Relaxed structures: amorphous SiO2/HfO2 with an oxide layer of 50% Ba and 50% Ti

Each slab has the added oxide between SiO2 below and HfO2 above. Learned potentials melted, quenched and relaxed it. DFT then relaxed only its middle, for up to 12 steps.

A slab (Ba4Hf24O108Si24Ti4), relaxed in r2SCAN:
164
Lattice="10.5 0 0 0 10.5 0 0 0 29" pbc="T T F"
O 7.371 4.934 5.084
O 4.651 5.591 5.056
O 1.428 1.684 5.331
O 9.384 2.866 5.326
O 2.756 3.813 5.292
O 6.246 7.569 5.271
O 9.777 0.232 5.596
Si 6.162 5.963 5.573
O 4.251 1.66 5.758
Si 10.389 1.69 5.9
O 6.855 2.518 5.936
Si 8.045 3.649 5.912
Si 3.29 5.213 5.875
O 2.093 6.323 5.887
O 6.211 10.37 5.897
Si 2.782 2.344 5.98
O 8.3 8.687 6.044
O 0.492 8.458 6.234
Si 6.706 8.83 6.217
Si 5.757 1.38 6.371
Si 9.676 9.382 6.479
Si 1.117 7.121 6.926
O 6.214 5.723 7.179
O 8.59 4.231 7.352
O 3.717 4.89 7.405
O 10.267 6.33 7.411
O 10.495 1.789 7.531
O 2.528 2.356 7.599
O 6.161 8.542 7.714
O 5.701 1.542 7.984
O 9.468 9.701 8.05
O 0.676 4.146 8.216
Si 9.78 4.975 8.178
Si 5.046 5.304 8.21
O 2.06 7.514 8.197
Si 1.121 2.605 8.373
O 5.489 4.03 9.071
O 4.892 6.651 9.133
Si 5.519 8.173 9.147
O 1.39 9.94 9.077
Si 5.488 2.43 9.308
Si 10.264 9.851 9.409
Si 1.529 8.348 9.491
O 4.325 9.24 9.523
O 9.277 5.164 9.679
O 4.096 1.964 9.905
O 1.445 2.076 9.867
O 10.451 8.291 9.979
O 9.638 0.493 10.321
O 6.685 2.171 10.379
O 6.566 8.358 10.388
Si 2.78 1.79 10.803
O 2.432 8.107 10.81
Si 3.584 9.278 10.985
O 9.768 3.054 11.235
Si 9.242 4.64 11.237
O 2.925 0.214 11.349
Si 9.693 1.492 11.609
O 7.667 4.689 11.691
O 5.996 0.117 11.81
Si 6.747 1.53 11.859
Si 6.189 8.979 11.873
O 2.772 2.832 11.988
O 4.573 8.642 12.104
O 10.177 5.546 12.152
O 8.268 1.271 12.359
Ba 2.302 5.443 12.386
O 0.348 0.867 12.584
O 6.094 2.438 13.047
O 4.905 4.994 13.028
O 7.182 8.621 13.021
Ti 6.471 4.343 13.054
Ba 9.042 7.197 13.885
O 0.851 8.907 13.858
Si 0.448 10.487 13.953
O 1.402 3.817 14.238
Ba 3.465 2.254 14.278
O 7.502 4.933 14.479
O 9.579 0.292 14.822
O 1.544 0.539 15.053
Ba 7.034 0.136 15.24
O 1.828 6.343 15.167
Ti 1.318 4.59 15.741
Hf 1.713 8.202 15.688
O 9.946 5.148 15.885
O 7.357 8.391 15.947
Ti 8.232 4.652 16.126
O 3.491 8.835 16.194
O 2.979 3.753 16.369
O 10.451 8.755 16.471
Hf 0.088 0.781 16.568
O 7.364 3.081 16.619
O 0.233 2.729 16.832
O 7.299 5.95 17.062
Si 7.206 7.58 17.282
O 9.119 0.086 17.799
O 5.194 10.385 17.922
O 1.362 10.457 17.928
O 5.699 7.732 18.029
O 1.732 7.888 18.034
O 1.594 5.061 18.138
Hf 3.946 8.86 18.092
O 5.157 5.001 18.191
O 8.588 7.79 18.236
Hf 3.446 3.884 18.288
Ti 10.453 8.683 18.32
O 8.801 4.44 18.41
Hf 6.714 3.634 18.454
O 4.905 2.527 18.736
Hf 0.142 3.6 18.695
O 2.099 2.57 19.082
O 7.24 1.937 19.397
Hf 5.424 0.787 19.633
Hf 8.677 0.573 19.686
Hf 1.592 0.791 19.725
O 10.237 1.944 19.73
Hf 8.68 6.189 19.719
Hf 5.349 6.328 19.747
Hf 1.809 6.385 19.671
O 10.468 7.312 19.699
O 3.631 7.467 19.655
O 3.47 10.315 19.962
O 3.393 4.934 20.148
O 10.468 9.9 20.096
O 6.929 4.722 20.174
O 7.05 7.186 20.175
O 6.976 10.056 20.204
O 0.06 4.888 20.26
O 1.727 0.727 21.832
O 5.222 0.725 21.826
O 8.731 0.728 21.824
O 1.728 5.976 21.828
O 5.225 5.976 21.828
O 8.729 5.979 21.826
O 1.726 3.453 22.022
O 5.223 3.455 22.017
O 8.725 3.457 22.018
O 1.728 8.702 22.02
O 5.224 8.704 22.024
O 8.727 8.708 22.02
Hf 3.474 4.574 22.313
Hf 6.974 4.574 22.311
Hf 10.475 4.573 22.311
Hf 3.475 9.823 22.317
Hf 6.976 9.822 22.311
Hf 10.479 9.825 22.312
Hf 1.725 1.989 23.413
Hf 5.223 1.988 23.407
Hf 8.725 1.987 23.406
Hf 1.726 7.238 23.411
Hf 5.225 7.237 23.412
Hf 8.727 7.24 23.408
O 3.477 0.7 23.786
O 6.976 0.698 23.777
O 10.476 0.699 23.783
O 3.475 3.141 23.839
O 6.972 3.138 23.833
O 10.473 3.14 23.837
O 3.475 5.949 23.783
O 6.977 5.949 23.78
O 10.476 5.95 23.78
O 3.474 8.39 23.844
O 6.976 8.39 23.837
O 10.476 8.392 23.837

A slab (Ba4Hf24O108Si24Ti4), relaxed in r2SCAN:
164
Lattice="10.5 0 0 0 10.5 0 0 0 30" pbc="T T F"
O 0.847 8.879 5.409
O 0.932 1.259 5.625
O 0.265 6.257 5.736
O 2.784 7.264 5.751
Si 1.23 7.497 6.179
O 1.045 3.868 6.33
Si 0.783 10.255 6.26
O 8.918 4.305 6.398
O 5.348 8.243 6.361
O 4.71 5.647 6.489
Si 10.377 4.962 6.643
Si 4.135 7.156 6.608
Si 1.398 2.364 6.754
O 9.794 10.191 6.856
O 8.168 1.87 6.98
O 4.761 0.127 7.146
O 2.973 2.084 7.055
O 6.418 3.913 7.176
O 2.071 10.156 7.278
Si 7.937 3.423 7.353
Si 5.804 9.42 7.429
O 7.31 9.97 7.361
Si 8.584 0.428 7.603
Si 3.33 0.616 7.685
Si 5.347 4.935 7.805
O 1.03 7.616 7.809
O 0.608 2.029 8.135
O 10.328 5.417 8.205
O 3.703 7.353 8.167
O 4.253 4.157 8.714
O 5.888 6.121 8.827
O 8.192 3.64 8.926
O 5.713 8.797 8.933
Si 0.256 6.779 8.974
O 9.165 0.664 9.125
Si 4.938 7.411 9.223
O 3.46 0.611 9.292
Si 10.453 1.574 9.543
O 9.536 7.448 9.775
O 1.493 6.504 9.981
Si 3.954 3.873 10.306
O 1.064 0.799 10.455
O 9.991 2.805 10.518
Si 8.605 3.693 10.477
Si 2.678 1.111 10.597
O 2.853 2.712 10.555
O 4.144 7.407 10.613
O 8.695 5.241 10.839
O 5.363 3.531 10.978
Si 2.765 6.592 10.957
O 3.273 5.077 11.144
Si 8.969 6.788 11.164
O 7.732 3.022 11.669
O 7.721 7.597 11.762
O 3.283 0.412 11.907
Si 6.214 3.205 12.33
O 10.14 6.758 12.276
O 2.229 7.26 12.287
O 5.764 1.781 12.93
O 8.346 9.965 12.905
Si 7.756 8.533 13.141
Ba 9.769 1.335 13.312
O 6.056 4.383 13.442
Si 2.994 0.323 13.515
Si 2.202 7.991 13.7
O 6.223 8.5 13.7
O 1.931 9.581 13.657
Si 10.019 6.766 13.891
O 2.291 1.616 14.073
O 8.72 7.689 14.222
O 3.693 7.744 14.268
O 4.372 10.281 14.37
O 9.96 5.255 14.484
O 0.937 7.356 14.479
Si 4.961 8.697 14.663
Ti 5.897 1.431 14.778
O 7.418 2.694 14.863
Ba 2.475 3.973 14.946
Ti 6.383 4.311 15.345
O 4.794 2.541 15.651
O 6.927 0.391 15.809
O 9.967 1.338 15.839
O 7.583 5.478 15.904
O 4.751 5.076 16.132
O 5.315 8.261 16.168
Ti 9.543 5.222 16.332
Hf 8.305 1.887 16.629
O 2.561 7.576 16.812
O 0.845 4.903 16.886
O 9.73 6.918 16.964
O 6.565 3.351 17.187
Hf 4.271 6.787 17.278
Ba 1.488 0.426 17.428
O 2.674 2.849 17.407
O 8.993 3.81 17.421
Ba 7.648 8.714 17.444
Hf 4.557 3.576 17.746
Hf 1.039 6.897 17.856
O 8.131 0.721 18.182
O 3.164 5.321 18.392
Hf 1.481 3.788 18.791
Hf 7.464 4.362 18.795
O 0.719 8.647 18.799
O 5.577 5.114 18.858
O 0.308 2.205 18.973
O 4.658 7.579 18.979
O 5.183 2.247 19.18
O 6.148 9.653 19.275
O 0.769 5.638 19.4
O 8.381 5.938 19.545
Hf 6.866 0.932 19.775
O 2.99 10.049 19.855
O 7.944 2.928 19.986
O 2.832 3.225 20.207
Hf 4.332 6.061 20.519
Hf 4.641 9.127 20.501
Hf 1.426 9.054 20.649
Hf 9.733 1.919 20.735
Hf 9.851 5.771 20.818
O 2.95 7.566 20.832
Ti 4.312 2.483 20.89
O 8.308 0.571 20.97
O 0.54 0.374 21.189
O 5.287 0.638 21.214
O 0.019 3.885 21.183
O 5.189 4.029 21.226
O 5.594 7.359 21.259
O 0.209 7.482 21.275
O 4.235 2.212 22.87
O 9.483 2.21 22.866
O 4.23 5.703 22.872
O 9.48 5.703 22.873
O 4.234 9.202 22.873
O 9.482 9.2 22.872
O 1.508 2.206 23.067
O 6.759 2.205 23.062
O 1.506 5.705 23.075
O 6.757 5.704 23.069
O 1.508 9.203 23.07
O 6.758 9.203 23.067
Hf 0.396 0.455 23.353
Hf 5.646 0.455 23.355
Hf 0.393 3.954 23.359
Hf 5.642 3.954 23.355
Hf 0.393 7.454 23.362
Hf 5.643 7.452 23.356
Hf 2.98 2.205 24.454
Hf 8.23 2.205 24.45
Hf 2.979 5.703 24.459
Hf 8.228 5.703 24.457
Hf 2.979 9.203 24.457
Hf 8.228 9.203 24.454
O 4.273 0.456 24.825
O 9.522 0.457 24.82
O 4.271 3.954 24.828
O 9.522 3.953 24.83
O 4.27 7.453 24.827
O 9.52 7.454 24.832
O 1.833 0.455 24.88
O 7.083 0.456 24.88
O 1.83 3.953 24.886
O 7.081 3.953 24.88
O 1.83 7.456 24.889
O 7.08 7.455 24.882
